Relaxed structures from a DFT study of an O vacancy near the interface of amorphous HfO2 on amorphous In2O3

They can include metastable forms and reference structures, such as a clean host or a free molecule. Learned potentials proposed many of the starting structures, and made any amorphous part.

A periodic cell (Hf80In104O315, charge +2), relaxed in HSE06:
499
Lattice="11 11 0 -11 11 0 0 0 26.2338" pbc="T T T"
O -0.086 20.508 0
O -0.044 9.462 0.068
Hf -3.261 8.157 0.232
Hf 7.726 8.171 0.234
O 5.879 9.58 0.21
Hf -5.498 5.575 0.312
O -1.456 7.214 0.338
O -5.173 9.568 0.276
O -1.478 18.207 0.31
O -0.189 4.476 0.418
O -0.015 15.516 0.39
Hf -4.73 15.772 0.475
O 3.818 17.537 0.547
In -1.127 11.189 0.597
In 9.784 11.202 0.637
O 1.096 11.809 0.606
O -9.94 11.867 0.571
In 1.755 16.704 0.642
In 1.509 5.643 0.707
O 7.712 11.933 0.724
O -3.247 11.936 0.75
O 2.615 3.752 0.944
O 2.683 14.717 1.01
O -8.214 9.761 1.109
O 2.904 9.665 1.204
In -5.272 11.575 1.328
In 0.695 2.85 1.395
In -6.695 8.383 1.387
In 5.743 11.477 1.354
In 0.767 13.895 1.446
O -4.561 7.273 1.627
O 8.728 9.463 1.637
O 3.777 12.349 1.593
O -7.221 12.405 1.635
O -2.301 9.408 1.667
O -4.99 13.871 1.676
In 4.631 8.625 1.762
O -1.141 1.928 1.925
O 6.6 7.681 1.92
O -1.063 12.892 1.903
In -0.293 19.369 1.916
O 5.103 5.293 1.998
In -0.262 8.359 1.962
In -2.942 13.801 2.019
In 7.932 13.924 2.017
O 1.558 7.245 2.113
O 5.528 15.717 2.104
O 1.453 18.241 2.12
In -8.877 11.197 2.461
In 2.147 11.177 2.481
O 6.099 13.106 2.634
In -6.867 14.331 2.585
O -2.979 15.899 2.558
In 4.162 14.177 2.675
O 0.948 4.768 2.84
O -2.745 4.811 2.921
O 0.826 15.762 2.876
O 0.228 10.183 3.14
O 5.607 10.177 3.082
O -5.193 10.543 3.145
O 0.27 21.142 3.089
O 1.32 1.979 3.291
In 7.525 9.194 3.32
In -3.513 9.333 3.304
O 1.327 12.957 3.317
In -4.445 6.004 3.411
O -6.819 7.728 3.397
In -1.082 16.352 3.439
In -4.693 17.155 3.486
In -0.884 5.345 3.614
O 4.279 7.586 3.575
O -1.175 18.443 3.648
O -0.921 7.444 3.757
In 2.315 17.513 3.822
In 2.358 6.527 3.865
In -0.771 12.356 3.916
In -0.774 1.509 3.954
O -2.995 13.038 3.968
O 8.219 13.151 4.113
O 3.372 15.624 4.133
O 3.437 4.566 4.181
O -3.796 7.68 4.405
O -8.319 10.628 4.528
O 2.679 10.583 4.521
In 6.314 12.059 4.537
O -6.451 13.127 4.486
In 1.534 3.651 4.633
O 7.098 7.68 4.635
O 4.289 13.165 4.584
O -0.79 14.382 4.566
In 1.426 14.676 4.613
In -4.664 11.912 4.74
O -0.579 3.485 4.786
O 7.911 10.565 4.825
In -6.869 9.068 4.971
O -3.033 10.476 4.967
In 4.253 9.132 5.071
In 0.825 9.65 5.131
In 0.788 20.663 5.07
O 2.192 19.075 5.346
O -4.637 5.119 5.378
O 2.273 8.09 5.396
O -4.583 16.039 5.363
In -2.75 3.643 5.582
O 1.254 5.626 5.555
In -2.059 7.56 5.61
In -2.704 14.549 5.586
O -1.778 16.465 5.601
O 1.217 16.615 5.585
O -0.319 0.503 5.681
O -1.81 5.525 5.675
O -0.357 11.491 5.713
In -2.075 18.491 5.661
In -6.198 14.782 5.765
In 4.735 14.831 5.774
O 5.092 10.914 6.018
O -5.939 10.724 6.133
In -7.787 11.943 6.106
In 3.161 11.999 6.054
O 6.613 13.5 6.2
O -4.243 13.37 6.315
O 1.825 2.554 6.38
O 1.714 13.594 6.358
O -0.684 19.902 6.406
O -0.632 8.89 6.485
In 8.961 10.553 6.599
O -6.392 7.985 6.719
In -2.014 10.516 6.729
O 4.693 8.088 6.843
In -0.262 4.962 7.001
In -0.253 15.98 7.028
In 2.584 17.732 7.03
In 2.6 6.746 7.055
O 4.178 5.281 7.156
In -4.997 6.377 7.168
In 6.016 6.387 7.165
O -3.406 7.877 7.176
O 4.161 16.268 7.223
O 7.624 7.841 7.285
O -1.368 3.114 7.418
O -6.773 13.411 7.386
O 4.146 13.412 7.41
O -1.337 14.13 7.402
In 0.333 1.575 7.519
O 1.858 10.931 7.537
In 0.319 12.58 7.541
O -9.103 10.935 7.573
In 5.924 12.349 7.761
In -5.279 9.354 7.967
O 7.404 10.806 7.977
In -5.019 12.416 7.956
O 1.558 5.01 8.12
O -3.63 10.779 8.077
O 1.571 16.032 8.148
In 5.871 9.279 8.245
O -0.921 6.435 8.328
O -0.902 17.453 8.323
O -0.88 11.09 8.424
O 10.126 11.063 8.355
In 2.959 3.611 8.534
O -3.735 5.128 8.589
O 1.658 7.674 8.618
In 0.345 9.246 8.618
In 2.949 14.618 8.568
O -3.673 16.049 8.584
O 1.659 18.7 8.589
In 0.342 20.258 8.599
O 4.655 10.965 8.897
O -6.321 10.986 8.988
In -2.733 7.14 9.08
O -5.036 7.632 9.121
In -2.706 18.069 9.141
O 5.96 7.396 9.189
O 1.508 2.165 9.339
In -2.321 3.439 9.329
In -2.283 14.468 9.349
O 1.511 13.152 9.359
In 2.644 11.321 9.538
O 6.588 13.326 9.529
In -8.36 11.34 9.59
In 0.676 6.018 9.727
O -1.458 8.845 9.702
O -4.419 13.356 9.687
In 0.71 17.046 9.746
O -1.434 19.826 9.717
O -0.527 15.325 9.949
O -0.572 4.312 9.964
In -2.401 10.778 10.023
In 8.635 10.76 9.96
O 4.062 4.23 10.123
O 4.043 15.175 10.183
In 6.03 15.432 10.156
In -4.941 15.483 10.181
O 1.385 9.947 10.417
O 6.62 9.856 10.403
O -9.633 9.962 10.424
O -1.695 1.749 10.611
O -1.688 12.779 10.617
In 5.617 11.705 10.749
O -4.343 9.975 10.768
In -5.433 11.764 10.909
In 0.339 2.875 11.091
In 0.376 13.9 11.107
O -3.064 7.256 11.175
In 5.706 7.88 11.221
In -5.306 7.952 11.182
O -3.06 18.238 11.22
O -3.192 4.178 11.285
O 3.59 7.385 11.299
O 3.658 12.023 11.268
O -7.405 12.108 11.325
O -3.141 15.228 11.298
O 3.583 18.407 11.281
O 0.463 7.136 11.446
O 1.653 4.715 11.516
O 1.662 15.753 11.524
O 0.463 18.152 11.462
O -5.255 5.845 11.72
O 5.75 5.807 11.799
In -1.311 8.24 11.818
In -1.315 19.241 11.837
In 3.649 5.367 11.949
In 2.007 8.57 11.851
In 2.002 19.587 11.853
In 3.659 16.391 11.964
O 8.962 10.232 12.064
O -1.974 10.252 12.079
O 6.759 12.01 12.39
In -2.723 13.543 12.415
In 8.239 13.504 12.41
O -4.243 12.12 12.511
O 0.956 1.591 12.717
In -3.309 5.802 12.711
O 1.021 12.615 12.733
In -3.278 16.778 12.775
O -0.784 3.664 12.859
O -0.761 14.675 12.853
In 0.227 5.487 12.957
In 3.138 13.088 12.958
In -7.961 13.188 13.034
In 0.249 16.504 12.99
O 5.823 8.728 13.144
O -6.596 14.679 13.119
O 4.385 14.672 13.119
O -5.182 8.682 13.172
O 0.201 9.046 13.284
In -3.789 10.217 13.272
In -0.502 10.986 13.327
In 10.472 10.99 13.299
O 0.18 20.063 13.293
O -1.495 6.763 13.39
In 7.229 10.218 13.37
O -1.481 17.767 13.422
O -7.909 9.097 13.538
O 3.103 9.072 13.546
O 9.256 12.545 13.998
O -1.708 12.565 13.999
O 7.145 14.381 14.118
O -3.799 14.476 14.137
O 1.568 3.952 14.236
O 3.993 6.075 14.173
O 4.004 17.078 14.173
O 1.518 15.042 14.273
Hf 0.111 2.657 14.595
O -4.21 5.929 14.565
O -7.347 12.006 14.604
O 3.68 11.977 14.598
Hf 0.139 13.668 14.597
O -4.249 17 14.582
O 0.792 6.451 14.725
Hf -6.511 8.108 14.71
Hf 4.503 8.091 14.713
O -2.262 9.273 14.699
O 8.742 9.293 14.726
O 0.813 17.513 14.743
In -8.76 10.443 14.833
In 2.25 10.417 14.84
Hf -5.604 15.33 14.791
Hf 5.387 15.305 14.793
O 0.503 0.563 15.109
Hf -0.548 8.024 15.124
O 0.527 11.548 15.113
Hf -0.542 19.042 15.146
O -4.087 11.356 15.159
O 6.908 11.364 15.177
Hf 2.431 5.511 15.522
Hf 2.432 16.522 15.53
O -1.337 3.638 15.64
Hf -3.052 13.221 15.601
Hf 7.942 13.224 15.62
O -1.32 14.634 15.646
O 1.195 8.834 15.736
O 1.194 19.877 15.746
O -4.852 8.375 15.807
O 6.159 8.408 15.806
O 3.596 3.87 15.932
O 3.592 14.864 15.927
O -7.137 9.77 16.073
O 3.862 9.754 16.088
Hf -6.064 11.632 16.196
Hf 4.933 11.615 16.215
O -5.091 13.617 16.241
O -1.743 6.536 16.277
O 3.334 7.204 16.312
O 5.909 13.611 16.27
O -1.759 17.541 16.281
O 3.329 18.218 16.319
Hf -3.838 6.826 16.413
Hf -3.844 17.845 16.443
Hf -2.896 10.089 16.497
Hf 8.11 10.095 16.536
O 0.894 2.461 16.602
O -1.845 11.846 16.582
O 9.155 11.853 16.598
O 0.908 13.445 16.594
O -5.29 5.358 16.681
O -5.29 16.364 16.692
O -0.942 9.386 16.917
O -0.943 20.387 16.945
Hf -1.595 4.745 17.293
Hf -1.606 15.742 17.285
Hf 0.103 0.78 17.404
O 1.756 5.076 17.38
Hf 2.279 8.533 17.399
Hf 0.105 11.765 17.392
O 1.755 16.068 17.378
Hf 2.28 19.547 17.397
O -2.959 3.249 17.473
O -4.746 10.702 17.467
O 6.26 10.711 17.491
O -2.968 14.244 17.459
Hf 2.581 3.139 17.646
O -7.327 12.184 17.626
O 3.674 12.174 17.632
Hf 2.581 14.131 17.641
O -3.175 8.373 17.745
O 7.819 8.38 17.762
O -9.462 10.434 17.894
O 1.54 10.42 17.883
Hf -4.756 15.007 17.997
Hf 6.242 15 17.99
O 0.673 18.5 18.144
O -3.349 5.625 18.235
O 0.673 7.5 18.163
O -3.351 16.623 18.253
O 4.41 14.448 18.558
O -6.59 14.454 18.567
O -0.38 4.46 18.795
Hf -1.081 8.615 18.816
O -2.517 10.372 18.822
O 8.489 10.374 18.838
O -0.383 15.452 18.777
Hf -1.059 19.617 18.846
O 1.516 12.677 18.944
O 1.514 1.689 18.952
O -0.896 12.536 19.035
O -0.897 1.548 19.052
Hf -4.422 9.666 19.116
Hf 6.58 9.662 19.137
O 3.196 9.037 19.208
O -7.809 9.052 19.214
Hf 1.22 5.833 19.383
O -5.154 7.839 19.411
O 5.843 7.831 19.416
Hf 2.937 11.148 19.378
Hf -8.067 11.164 19.372
Hf 1.216 16.827 19.363
O 2.14 3.902 19.643
O 3.158 6.278 19.61
O 2.145 14.896 19.632
O 3.145 17.29 19.58
O -1.94 7.184 19.911
O -6.017 10.746 19.887
O 4.983 10.715 19.921
O -1.968 18.218 19.942
Hf 0.255 2.929 20.137
Hf 0.258 13.922 20.114
O -4.859 15.472 20.097
O 6.153 15.457 20.085
Hf -3.845 6.391 20.221
O -0.5 9.878 20.263
Hf -3.859 17.401 20.261
O -0.48 20.902 20.27
Hf -2.038 11.58 20.428
Hf 8.966 11.584 20.444
Hf -6.97 7.669 20.531
Hf 4.04 7.674 20.546
Hf 4.111 14.647 20.524
Hf -6.897 14.678 20.534
O -3.768 12.796 20.621
O 7.232 12.779 20.63
O 0.51 7.413 20.686
O 0.487 18.427 20.652
O -7.315 12.702 20.797
O 3.686 12.686 20.795
O -3.811 10.233 21.065
O 7.201 10.215 21.074
O 0.299 4.901 21.198
O -9.037 10.734 21.23
O 1.943 10.731 21.208
O 0.299 15.911 21.166
O -2.565 5.125 21.309
O -1.371 13.443 21.333
O -2.566 16.124 21.324
O -1.379 2.452 21.357
O -5.512 6.641 21.532
Hf -5.367 11.776 21.501
Hf 5.645 11.756 21.546
O 5.505 6.66 21.571
Hf 0.851 9.094 21.763
Hf -3.568 14.49 21.846
Hf 7.452 14.482 21.843
Hf 0.864 20.088 21.751
Hf -1.085 6.522 21.852
Hf -1.101 17.539 21.853
O 1.125 2.457 21.995
O 3.216 4.724 21.992
O -3.181 7.572 22.016
O 1.127 13.463 21.975
O 3.225 15.703 21.975
O 2.773 8.076 22.061
O -5.612 13.861 22.144
O -3.197 18.559 22.066
O 2.782 19.034 22.073
O 5.393 13.84 22.151
O -1.658 11.091 22.373
O 9.338 11.1 22.392
O -0.969 8.498 22.678
O -6.69 10.94 22.741
O 4.276 10.909 22.74
O -0.978 19.517 22.661
Hf 2.505 12.048 22.807
Hf -8.481 12.07 22.81
Hf -2.929 9.524 22.886
Hf 8.055 9.535 22.898
Hf 1.343 4.431 23.022
Hf 1.345 15.446 22.973
O -4.531 4.767 23.227
O 0.662 6.437 23.231
Hf -0.716 12.744 23.245
O 0.623 17.433 23.21
Hf -0.732 1.745 23.288
O -4.529 15.771 23.284
Hf -4.51 6.791 23.393
O -2.739 2.801 23.53
Hf 6.495 6.786 23.485
O 6.796 11.303 23.517
O -2.763 13.74 23.496
O -4.146 11.271 23.559
Hf 4.442 15.39 23.631
Hf 4.423 4.455 23.653
O -4.815 8.82 23.66
O 6.198 8.81 23.712
O -10.137 11.567 23.816
O 0.84 11.553 23.76
O -7.991 13.84 23.83
O 3.023 13.797 23.823
O -1.764 6.254 23.933
O 1.162 8.986 23.897
O -1.823 17.296 23.944
O 1.164 20.003 23.85
O -0.199 3.611 24.006
O -6.416 6.427 24.035
O 4.549 6.488 23.967
Hf 2.614 7.294 24.008
O -0.204 14.613 23.961
Hf 2.619 18.295 24.049
O 2.534 5.23 24.501
O 2.513 16.215 24.458
Hf -5.959 10.286 24.559
Hf 5.041 10.297 24.56
Hf -0.51 7.837 24.729
Hf -0.523 18.889 24.717
O -2.379 9.009 24.82
O 8.6 9.025 24.824
O -7.485 8.928 24.936
O 3.145 11.408 24.893
O -7.83 11.459 24.867
O 3.535 8.882 24.953
O -1.584 12.084 25.016
O 9.385 12.103 25.025
Hf -3.517 12.66 25.013
Hf 7.447 12.748 25.08
In -1.665 4.616 25.211
In -1.474 15.717 25.224
O -4.094 6.577 25.441
Hf -9.217 10.147 25.54
O -5.503 12.163 25.513
O 5.474 12.181 25.541
O -6.03 14.916 25.545
O 4.931 14.934 25.549
Hf 1.87 10.035 25.627
O 1.249 18.291 25.616
O 1.306 7.271 25.665
O -4.178 17.472 25.658
In -7.471 13.277 25.874
In 3.532 13.261 25.874
O -3.081 14.629 26.089
O -3.19 3.562 26.161

A periodic cell (Hf80In104O315, charge +1, net moment 1 μB), relaxed in HSE06:
499
Lattice="11 11 0 -11 11 0 0 0 26.2338" pbc="T T T"
O -0.123 9.5 0.017
O -0.113 20.464 0.004
O -3.14 14.854 0.099
Hf 7.638 8.167 0.186
O 5.963 9.475 0.174
O -1.452 18.099 0.194
Hf -5.402 5.48 0.348
Hf -3.259 8.123 0.265
O -5.166 9.508 0.284
O -0.19 4.428 0.431
O -1.443 7.199 0.354
O 0.083 15.546 0.41
Hf -4.69 16.138 0.353
In 1.587 5.511 0.467
In 1.868 16.691 0.524
O 3.918 17.463 0.531
In 9.799 11.163 0.631
O -9.963 11.786 0.586
O 1.05 11.869 0.586
In -1.142 11.237 0.697
O 7.718 11.816 0.732
O -3.263 11.972 0.805
O 2.602 3.662 0.933
O 2.749 14.666 1.029
O -8.186 9.684 1.117
O 2.701 9.715 1.086
In 3.746 7.961 1.282
In 0.697 2.794 1.408
In -6.673 8.295 1.425
In 5.709 11.269 1.402
In -5.297 11.39 1.415
O 6.84 6.852 1.549
In 0.796 13.916 1.475
O -4.521 7.172 1.632
O 8.67 9.3 1.644
O -7.25 12.317 1.614
O 3.78 12.252 1.612
O -2.35 9.4 1.683
O -1.149 1.877 1.934
O 1.753 7.148 1.943
In -0.202 8.293 1.873
In -0.283 19.239 1.861
O -1.056 12.963 1.973
In 7.909 13.841 2.038
O 5.576 15.607 2.13
O -5.599 15.695 2.082
O 1.502 18.159 2.065
In -3.024 13.75 2.155
In -8.907 11.117 2.463
In 2.126 11.156 2.47
O 6.099 12.978 2.608
O -4.92 13.058 2.678
In -6.83 14.085 2.712
In 4.21 14.056 2.709
O -2.737 4.736 2.915
O 0.982 4.759 2.88
O 0.935 15.688 2.938
O 0.281 10.074 3.034
O 0.228 21.067 3.046
O -5.363 10.22 3.226
O -2.841 15.598 3.186
O 1.311 1.918 3.284
O 4.311 7.405 3.345
In 7.559 9.25 3.349
O 5.683 10.196 3.287
O 1.367 12.929 3.339
In -4.443 5.915 3.442
O -6.779 7.561 3.4
In -3.514 9.257 3.355
In -4.74 17.055 3.459
In -0.885 5.281 3.59
In -0.904 16.308 3.627
O -0.771 7.388 3.711
O -1.004 18.399 3.708
In 2.329 6.347 3.801
In 2.352 17.425 3.787
In -0.785 1.429 3.966
In -0.689 12.484 4.019
O -2.753 12.91 4.147
O 8.202 13.079 4.121
O 3.442 4.476 4.181
O 3.473 15.512 4.167
O -3.672 7.551 4.385
O 7.148 7.631 4.449
O 2.708 10.522 4.511
O -8.354 10.555 4.521
In -4.715 11.941 4.614
In 6.333 11.974 4.579
In 1.53 3.561 4.652
O -6.687 13.013 4.665
O 4.361 13.024 4.657
In 1.567 14.611 4.687
O -0.589 3.404 4.762
In 4.278 9.024 4.792
In -6.826 9.051 4.879
O 7.968 10.512 4.915
O -0.605 14.434 4.854
In 0.816 9.533 5.011
O -3.169 10.413 5.012
In 0.763 20.556 5.022
O 2.268 7.984 5.202
In -2.851 14.676 5.346
O 2.217 19.021 5.284
O -4.593 5.027 5.412
O -4.699 16.081 5.39
In -2.718 3.579 5.597
O -1.759 5.466 5.647
O 1.278 5.541 5.586
In -1.989 7.491 5.63
O 1.256 16.578 5.571
In -2.083 18.499 5.622
O -0.295 0.445 5.693
O -0.264 11.407 5.692
O -1.823 16.483 5.686
In -6.256 14.727 5.835
In 4.787 14.736 5.823
In -7.819 11.873 6.144
In 3.209 11.859 6.136
O -5.938 10.707 6.152
O 5.102 10.704 6.166
O -4.358 13.456 6.201
O 6.667 13.401 6.252
O 1.8 2.523 6.425
O -0.62 8.866 6.43
O 1.819 13.501 6.41
O -0.669 19.865 6.433
O -6.366 7.948 6.639
O 4.617 7.937 6.605
In -1.99 10.519 6.667
In 8.992 10.517 6.683
In -0.237 4.927 7.018
In 2.607 6.723 6.973
In -0.28 15.884 6.984
In 2.58 17.703 6.984
O -3.393 7.843 7.147
O 4.149 5.217 7.244
In -4.994 6.356 7.16
In 5.982 6.353 7.185
O 7.571 7.865 7.173
O 4.161 16.23 7.211
O -1.37 3.108 7.436
In 0.328 1.567 7.544
O -6.81 13.352 7.478
O 4.195 13.362 7.467
O -1.283 14.07 7.537
O -9.118 10.894 7.626
O 1.901 10.904 7.639
In 0.338 12.573 7.56
In -5.268 9.357 7.87
In 5.703 9.35 7.865
In -4.992 12.404 7.871
In 5.983 12.373 7.893
O -3.597 10.787 8.051
O 7.4 10.764 8.066
O 1.535 15.985 8.133
O 1.557 5.004 8.151
O -0.931 6.428 8.295
O -0.954 17.389 8.292
O -0.867 11.07 8.389
O 10.125 11.089 8.394
O 1.666 7.682 8.53
O 1.65 18.675 8.541
In 2.957 3.613 8.577
O -3.728 5.138 8.598
In 0.406 9.292 8.599
In 2.959 14.614 8.564
O -3.743 16.151 8.609
In 0.398 20.293 8.595
O -6.281 10.966 8.986
O 4.708 10.963 9.015
In -2.725 7.169 9.063
O -5.033 7.67 9.09
O 5.916 7.673 9.091
In -2.728 18.16 9.062
O 1.51 2.152 9.371
In -2.301 3.487 9.357
O 1.513 13.166 9.385
In -2.269 14.505 9.37
In -8.317 11.344 9.598
In 2.676 11.358 9.623
O -4.373 13.372 9.606
O 6.615 13.371 9.616
In 0.678 6.064 9.703
O -1.418 8.85 9.682
In 0.657 17.063 9.678
O -1.421 19.849 9.672
O -0.552 4.349 9.983
In -2.366 10.791 9.992
In 8.615 10.787 9.996
O -0.574 15.404 10.112
O 4.054 4.185 10.187
O 4.056 15.228 10.159
In -4.959 15.459 10.183
In 6.044 15.471 10.179
O -9.601 9.962 10.427
O 1.396 9.963 10.435
O -1.68 1.793 10.622
O -1.668 12.795 10.638
O -4.3 9.991 10.798
O 6.685 10 10.825
In -5.384 11.787 10.845
In 5.593 11.801 10.879
In 0.363 2.894 11.095
In -5.303 7.995 11.15
In 0.367 13.884 11.11
O -3.07 18.303 11.149
O -3.061 7.291 11.158
In 5.676 7.995 11.151
O -3.171 4.245 11.307
O -7.406 7.436 11.263
O 3.573 7.426 11.271
O -7.355 12.1 11.318
O 3.625 12.146 11.343
O -3.182 15.237 11.317
O 0.465 7.153 11.433
O 0.48 18.148 11.422
O 1.665 4.74 11.532
O 1.696 15.709 11.568
O -5.252 5.897 11.715
O 5.737 5.894 11.71
In -1.306 8.261 11.798
In -1.296 19.259 11.784
In 3.654 5.413 11.948
In 1.997 8.589 11.867
In 3.667 16.422 11.947
In 2.009 19.587 11.859
O -1.959 10.271 12.06
O 9.05 10.269 12.053
In -2.715 13.569 12.437
In 8.286 13.574 12.427
O -4.251 12.16 12.487
O 6.76 12.162 12.498
O 0.994 1.612 12.733
In -3.323 5.864 12.72
O 0.972 12.589 12.739
In -3.326 16.872 12.704
O -0.764 3.679 12.861
O -0.762 14.67 12.897
In 0.225 16.5 12.916
In 0.232 5.509 12.951
In -7.914 13.178 13.006
In 3.048 13.245 13.04
O -6.588 14.703 13.114
O 4.446 14.712 13.111
O -5.173 8.691 13.166
O 5.82 8.685 13.165
In -3.795 10.247 13.224
In 7.206 10.237 13.215
O 0.196 9.055 13.28
In -0.509 10.997 13.325
In 10.498 10.995 13.32
O 0.203 20.052 13.271
O -1.494 6.786 13.383
O -1.492 17.787 13.363
O -7.892 9.094 13.546
O 3.105 9.104 13.543
O -1.729 12.557 14.02
O 9.285 12.566 14.005
O 3.985 6.097 14.158
O -3.82 14.454 14.167
O 7.197 14.467 14.161
O 1.608 14.923 14.248
O 3.984 17.094 14.156
O 1.554 3.998 14.251
O -4.255 16.999 14.545
Hf 0.128 2.672 14.592
O -4.26 6.004 14.561
O -7.337 12.005 14.599
O 3.653 12.031 14.603
Hf 0.126 13.659 14.606
O 0.791 6.485 14.722
Hf -6.487 8.103 14.696
Hf 4.506 8.112 14.697
O -2.263 9.293 14.677
O 8.732 9.281 14.668
O 0.783 17.437 14.705
In -8.753 10.436 14.837
In 2.247 10.46 14.818
Hf -5.603 15.33 14.784
Hf 5.406 15.329 14.791
O 0.517 0.559 15.118
Hf -0.557 8.042 15.112
O -4.101 11.356 15.147
O 6.9 11.354 15.142
O 0.506 11.561 15.132
Hf -0.556 19.024 15.097
Hf 2.428 5.528 15.511
Hf 2.43 16.51 15.505
O -1.323 3.635 15.649
Hf -3.062 13.213 15.615
Hf 7.938 13.212 15.604
O 1.183 8.878 15.716
O -1.322 14.631 15.655
O 1.19 19.837 15.708
O -4.839 8.411 15.82
O 6.158 8.415 15.815
O 3.592 3.881 15.923
O 3.606 14.88 15.939
O -7.142 9.764 16.083
O 3.852 9.776 16.072
Hf -6.063 11.625 16.192
Hf 4.929 11.637 16.191
O -1.761 17.535 16.247
O -1.769 6.535 16.264
O 3.325 7.218 16.311
O -5.101 13.607 16.266
O 5.902 13.608 16.256
O 3.329 18.201 16.31
Hf -3.848 6.84 16.427
Hf -3.841 17.843 16.404
Hf -2.909 10.077 16.477
Hf 8.086 10.075 16.468
O 0.892 2.463 16.596
O -1.863 11.835 16.606
O 9.141 11.834 16.583
O 0.888 13.457 16.618
O -5.286 5.363 16.689
O -5.287 16.371 16.669
O -0.965 9.364 16.913
O -0.96 20.367 16.887
Hf -1.61 4.743 17.281
Hf -1.601 15.746 17.279
Hf 0.081 0.789 17.388
O 1.747 5.082 17.369
Hf 2.266 8.562 17.361
Hf 0.083 11.787 17.414
O 1.737 16.069 17.36
Hf 2.266 19.533 17.368
O -2.97 3.244 17.461
O -4.733 10.715 17.472
O 6.257 10.728 17.469
O -2.965 14.25 17.467
Hf 2.576 3.144 17.63
O -7.343 12.198 17.608
O 3.656 12.176 17.626
Hf 2.572 14.141 17.642
O 7.822 8.38 17.746
O -3.181 8.385 17.757
O -9.48 10.437 17.844
O 1.503 10.434 17.902
Hf -4.765 15.006 17.974
Hf 6.236 14.995 17.99
O 0.674 7.506 18.133
O 0.661 18.497 18.125
O -3.357 5.622 18.241
O -3.351 16.634 18.215
O -6.609 14.492 18.547
O 4.401 14.442 18.564
O -0.391 4.469 18.785
Hf -1.081 8.622 18.823
O 8.494 10.375 18.826
O -0.393 15.456 18.789
Hf -1.081 19.628 18.793
O 1.487 1.687 18.941
O -2.511 10.371 18.862
O -0.922 1.574 19.039
O 1.499 12.69 18.963
Hf -4.411 9.673 19.116
Hf 6.575 9.691 19.112
O -0.917 12.552 19.074
O -7.856 9.048 19.196
O 3.18 9.052 19.179
Hf 1.204 5.837 19.348
Hf -8.107 11.167 19.328
O -5.159 7.851 19.396
O 5.837 7.864 19.389
Hf 2.921 11.169 19.373
Hf 1.208 16.831 19.352
O 2.118 3.907 19.63
O 3.155 6.246 19.612
O 2.129 14.903 19.637
O 3.147 17.27 19.564
O -6.059 10.745 19.814
O -1.963 7.199 19.911
O 4.97 10.736 19.913
O -1.931 18.189 19.89
Hf 0.242 2.936 20.13
Hf 0.238 13.935 20.143
O -4.855 15.486 20.051
O 6.138 15.456 20.081
Hf -3.863 6.385 20.221
Hf -3.841 17.407 20.176
O -0.455 20.905 20.22
O -0.508 9.897 20.275
Hf 8.955 11.596 20.431
Hf -6.976 7.67 20.494
Hf 4.016 7.692 20.495
Hf -2.057 11.596 20.47
Hf 4.095 14.672 20.526
Hf -6.915 14.772 20.51
O 0.48 7.423 20.639
O -3.781 12.828 20.629
O 7.23 12.801 20.636
O 0.523 18.41 20.643
O -7.309 12.753 20.703
O 3.665 12.705 20.806
O -3.861 10.285 21.093
O 7.198 10.253 21.053
O 0.279 4.901 21.187
O 1.928 10.749 21.22
O -9.008 10.762 21.233
O 0.282 15.902 21.185
O -2.57 5.116 21.294
O -2.592 16.143 21.3
O -1.378 2.455 21.367
Hf -5.466 11.867 21.354
O -1.402 13.469 21.384
O -5.53 6.634 21.502
O 5.461 6.615 21.456
Hf 5.638 11.766 21.542
Hf 0.828 9.099 21.73
Hf 0.871 20.096 21.707
Hf -1.103 6.523 21.832
Hf -1.083 17.528 21.824
Hf -3.579 14.518 21.87
Hf 7.448 14.486 21.867
O 1.14 2.472 21.99
O 3.179 4.738 22.024
O -3.201 7.551 22.022
O 2.761 8.1 22.021
O 1.092 13.467 22.014
O 3.198 15.709 21.991
O -3.214 18.596 21.983
O 2.802 19.083 22.032
O -5.65 13.916 22.099
O 5.38 13.851 22.154
O -1.675 11.109 22.417
O 9.348 11.097 22.372
O -0.969 19.514 22.604
O -0.997 8.493 22.654
O 4.278 10.931 22.745
O -6.598 11.076 22.768
Hf -8.495 12.078 22.831
Hf 2.508 12.072 22.807
Hf -2.959 9.528 22.901
Hf 8.058 9.542 22.873
Hf 1.325 4.44 22.999
Hf 1.329 15.444 23.012
O -4.542 4.782 23.214
O 0.687 6.457 23.167
O -4.569 15.802 23.245
O 0.705 17.462 23.177
Hf -0.742 1.744 23.295
Hf 6.394 6.847 23.308
Hf -0.744 12.784 23.312
Hf -4.558 6.811 23.386
O 6.803 11.321 23.53
O -2.752 2.807 23.564
O -4.885 8.826 23.593
O 6.14 8.86 23.582
O -2.84 13.749 23.554
Hf 4.437 15.385 23.629
Hf 4.422 4.44 23.677
O 1.12 9.013 23.848
O -4.036 11.161 23.829
O -10.144 11.598 23.825
O 0.845 11.586 23.832
O -7.963 13.83 23.846
O 3.006 13.816 23.83
O 1.165 20.045 23.804
O -1.713 6.212 23.935
O 4.468 6.497 23.885
O -1.709 17.276 23.864
O -0.194 3.605 24.007
Hf 2.566 7.32 23.968
O -0.251 14.663 24.004
O 4.54 17.425 23.963
Hf 2.62 18.31 23.987
O 2.498 16.218 24.515
O 2.477 5.228 24.561
Hf -5.95 10.295 24.576
Hf 5.029 10.28 24.572
Hf -0.548 7.836 24.703
Hf -0.516 18.895 24.662
O -2.433 8.917 24.801
O 8.608 8.995 24.771
O -7.467 8.921 24.895
O 3.47 8.905 24.948
O -7.84 11.425 24.879
O 3.163 11.446 24.863
O 9.385 12.096 25.032
O -1.568 12.162 25.099
Hf -3.534 12.643 25.078
Hf 7.437 12.7 25.114
In -1.678 4.568 25.216
O -4.146 17.61 25.307
O -4.1 6.558 25.42
In -1.442 15.872 25.359
Hf 1.734 10.181 25.515
O 4.969 14.893 25.523
O 1.238 7.269 25.619
Hf -9.203 10.077 25.56
O 5.481 12.108 25.606
O -5.521 12.187 25.624
O -5.998 14.989 25.58
O 1.303 18.376 25.592
In 3.574 13.241 25.899
In -7.435 13.261 25.884
O -3.218 3.535 26.192
